Relaxed structures from a DFT study of the reaction Si2H6(g) → SiH3* + SiH3* (dissociative adsorption; the two halves go to the two atoms of one dimer) at whichever two nearby dimer atoms give the lowest path (bare Si and bare Si) on clean Ge(001)-2×1, with its top layer of Si

They can include metastable forms and reference structures, such as a clean host or a free molecule. Learned potentials proposed many of the starting structures, and made any amorphous part.

A slab (Ge96H38Si18), relaxed in r2SCAN+rVV10 with the first 64 atoms held:
152
Lattice="16.001 0 0 0 16.001 0 0 0 27.5" pbc="T T F"
H 2 0.829 6
H 6 0.829 6
H 10.001 0.829 6
H 14.001 0.829 6
H 2 3.171 6
H 6 3.171 6
H 10.001 3.171 6
H 14.001 3.171 6
H 2 4.829 6
H 6 4.829 6
H 10.001 4.829 6
H 14.001 4.829 6
H 2 7.171 6
H 6 7.171 6
H 10.001 7.171 6
H 14.001 7.171 6
H 2 8.83 6
H 6 8.83 6
H 10.001 8.83 6
H 14.001 8.83 6
H 2 11.172 6
H 6 11.172 6
H 10.001 11.172 6
H 14.001 11.172 6
H 2 12.83 6
H 6 12.83 6
H 10.001 12.83 6
H 14.001 12.83 6
H 2 15.172 6
H 6 15.172 6
H 10.001 15.172 6
H 14.001 15.172 6
Ge 2 2 7
Ge 6 2 7
Ge 10.001 2 7
Ge 14.001 2 7
Ge 2 6 7
Ge 6 6 7
Ge 10.001 6 7
Ge 14.001 6 7
Ge 2 10.001 7
Ge 6 10.001 7
Ge 10.001 10.001 7
Ge 14.001 10.001 7
Ge 2 14.001 7
Ge 6 14.001 7
Ge 10.001 14.001 7
Ge 14.001 14.001 7
Ge 0 2 8.414
Ge 4 2 8.414
Ge 8.001 2 8.414
Ge 12.001 2 8.414
Ge 0 6 8.414
Ge 4 6 8.414
Ge 8.001 6 8.414
Ge 12.001 6 8.414
Ge 0 10.001 8.414
Ge 4 10.001 8.414
Ge 8.001 10.001 8.414
Ge 12.001 10.001 8.414
Ge 0 14.001 8.414
Ge 4 14.001 8.414
Ge 8.001 14.001 8.414
Ge 12.001 14.001 8.414
Ge 4.015 0 9.828
Ge 7.926 0 9.821
Ge 12.015 0 9.826
Ge 15.926 0 9.82
Ge 4.071 3.999 9.818
Ge 7.985 3.999 9.826
Ge 12.068 4.002 9.827
Ge 15.983 4.001 9.827
Ge 4.011 8 9.826
Ge 7.933 8.001 9.816
Ge 12.026 8 9.82
Ge 15.928 8.001 9.82
Ge 4.072 12.002 9.819
Ge 7.987 12.002 9.827
Ge 12.069 11.999 9.827
Ge 15.984 12.001 9.827
Ge 1.958 -0.001 11.122
Ge 9.959 0 11.121
Ge 2.039 4.001 11.121
Ge 10.032 4.002 11.135
Ge 1.958 7.999 11.125
Ge 9.971 8.001 11.107
Ge 2.04 12 11.121
Ge 10.033 11.998 11.137
Ge 6.031 3.992 11.346
Ge 5.971 8 11.341
Ge 6.031 12.008 11.347
Ge 5.968 0 11.356
Ge 13.968 0 11.353
Ge 14.032 4.005 11.357
Ge 13.975 8 11.354
Ge 14.032 11.996 11.358
Ge 2.002 2 12.493
Ge 9.999 1.995 12.498
Ge 2.002 5.998 12.5
Ge 10.034 6.011 12.478
Ge 2.004 10.001 12.497
Ge 10.037 9.989 12.481
Ge 2.002 13.999 12.496
Ge 10 14.007 12.501
Ge 6.002 2 12.838
Ge 14.006 2 12.831
Ge 5.991 5.997 12.811
Ge 13.997 6.003 12.837
Ge 5.991 10.003 12.813
Ge 13.998 9.997 12.838
Ge 6.002 14.001 12.836
Ge 14.007 14.001 12.83
Ge 0.132 1.898 14.138
Ge 8.13 1.886 14.147
Ge 3.872 2.105 14.138
Ge 11.879 2.097 14.136
Ge 3.877 5.893 14.141
Ge 8.135 6.041 14.076
Ge 11.853 5.96 14.111
Ge 0.126 6.107 14.142
Ge 0.129 9.896 14.139
Ge 8.137 9.962 14.078
Ge 11.856 10.04 14.115
Ge 3.876 10.108 14.14
Ge 3.874 13.897 14.141
Ge 11.881 13.907 14.137
Ge 0.131 14.103 14.141
Ge 8.129 14.117 14.148
Si 9.075 3.976 14.845
Si 9.074 12.027 14.844
Si 2.962 0 14.855
Si 10.96 0.001 14.863
Si 1.043 4.004 14.855
Si 2.97 8.001 14.853
Si 1.044 11.999 14.855
Si 8.856 8 15.311
Si 11.262 7.999 15.294
Si 11.288 4.027 15.511
Si 11.287 11.976 15.509
Si 0.739 0.001 15.571
Si 8.736 0.001 15.585
Si 3.268 3.999 15.579
Si 0.748 8.001 15.572
Si 3.269 12.002 15.579
H 6.429 8.127 17.31
H 13.544 7.791 17.448
Si 7.905 7.996 17.445
Si 12.067 7.962 17.489
H 8.216 6.723 18.144
H 11.466 6.829 18.238
H 8.421 9.138 18.242
H 11.742 9.233 18.186

A slab (Ge96H38Si18), relaxed in r2SCAN+rVV10 with the first 64 atoms held:
152
Lattice="16.001 0 0 0 16.001 0 0 0 27.5" pbc="T T F"
H 2 0.829 6
H 6 0.829 6
H 10.001 0.829 6
H 14.001 0.829 6
H 2 3.171 6
H 6 3.171 6
H 10.001 3.171 6
H 14.001 3.171 6
H 2 4.829 6
H 6 4.829 6
H 10.001 4.829 6
H 14.001 4.829 6
H 2 7.171 6
H 6 7.171 6
H 10.001 7.171 6
H 14.001 7.171 6
H 2 8.83 6
H 6 8.83 6
H 10.001 8.83 6
H 14.001 8.83 6
H 2 11.172 6
H 6 11.172 6
H 10.001 11.172 6
H 14.001 11.172 6
H 2 12.83 6
H 6 12.83 6
H 10.001 12.83 6
H 14.001 12.83 6
H 2 15.172 6
H 6 15.172 6
H 10.001 15.172 6
H 14.001 15.172 6
Ge 2 2 7
Ge 6 2 7
Ge 10.001 2 7
Ge 14.001 2 7
Ge 2 6 7
Ge 6 6 7
Ge 10.001 6 7
Ge 14.001 6 7
Ge 2 10.001 7
Ge 6 10.001 7
Ge 10.001 10.001 7
Ge 14.001 10.001 7
Ge 2 14.001 7
Ge 6 14.001 7
Ge 10.001 14.001 7
Ge 14.001 14.001 7
Ge 0 2 8.414
Ge 4 2 8.414
Ge 8.001 2 8.414
Ge 12.001 2 8.414
Ge 0 6 8.414
Ge 4 6 8.414
Ge 8.001 6 8.414
Ge 12.001 6 8.414
Ge 0 10.001 8.414
Ge 4 10.001 8.414
Ge 8.001 10.001 8.414
Ge 12.001 10.001 8.414
Ge 0 14.001 8.414
Ge 4 14.001 8.414
Ge 8.001 14.001 8.414
Ge 12.001 14.001 8.414
Ge 4.015 0 9.828
Ge 7.926 0 9.821
Ge 12.014 -0.001 9.826
Ge 15.926 0 9.82
Ge 4.071 3.999 9.818
Ge 7.986 3.999 9.826
Ge 12.069 4.001 9.827
Ge 15.984 4.001 9.828
Ge 4.011 8 9.825
Ge 7.933 8.001 9.816
Ge 12.026 8 9.819
Ge 15.928 8.001 9.82
Ge 4.071 12.002 9.818
Ge 7.987 12.002 9.827
Ge 12.068 11.999 9.827
Ge 15.984 12.001 9.827
Ge 1.958 -0.001 11.122
Ge 9.959 -0.001 11.121
Ge 2.04 4.001 11.122
Ge 10.033 4.002 11.135
Ge 1.958 8 11.125
Ge 9.972 8 11.106
Ge 2.039 12 11.121
Ge 10.033 11.998 11.137
Ge 6.031 3.992 11.346
Ge 5.971 8 11.341
Ge 6.031 12.008 11.346
Ge 5.968 0 11.356
Ge 13.968 0 11.353
Ge 14.032 4.005 11.358
Ge 13.975 8 11.354
Ge 14.032 11.996 11.358
Ge 2.002 2 12.493
Ge 9.999 1.994 12.498
Ge 2.002 6 12.501
Ge 10.035 6.01 12.479
Ge 2.002 10.002 12.497
Ge 10.035 9.988 12.48
Ge 2.001 13.999 12.496
Ge 9.998 14.006 12.502
Ge 6.002 1.999 12.837
Ge 14.006 1.999 12.831
Ge 5.991 5.997 12.81
Ge 13.997 6.004 12.838
Ge 5.989 10.004 12.811
Ge 13.998 9.997 12.839
Ge 6.001 14.001 12.837
Ge 14.006 14.001 12.83
Ge 0.132 1.898 14.139
Ge 8.13 1.885 14.146
Ge 3.872 2.104 14.138
Ge 11.879 2.095 14.136
Ge 3.877 5.896 14.141
Ge 8.135 6.04 14.075
Ge 11.853 5.96 14.113
Ge 0.127 6.107 14.143
Ge 0.129 9.896 14.141
Ge 8.134 9.961 14.075
Ge 11.854 10.039 14.115
Ge 3.875 10.111 14.14
Ge 3.873 13.895 14.141
Ge 11.88 13.905 14.138
Ge 0.13 14.104 14.141
Ge 8.128 14.116 14.149
Si 9.074 3.975 14.843
Si 9.072 12.025 14.844
Si 2.961 -0.001 14.854
Si 10.959 -0.001 14.863
Si 1.044 4.003 14.854
Si 2.972 8.003 14.855
Si 1.044 12 14.856
Si 8.852 8.001 15.31
Si 11.259 7.999 15.296
Si 11.287 4.025 15.51
Si 11.285 11.974 15.508
Si 0.738 0.001 15.573
Si 8.735 0 15.584
Si 3.268 3.999 15.577
Si 0.749 8.002 15.574
Si 3.269 12.003 15.583
H 6.399 7.966 17.273
Si 7.878 7.991 17.433
H 13.527 7.861 17.476
Si 12.046 7.981 17.498
H 8.304 6.786 18.191
H 11.473 6.828 18.238
H 8.263 9.211 18.187
H 11.667 9.24 18.19
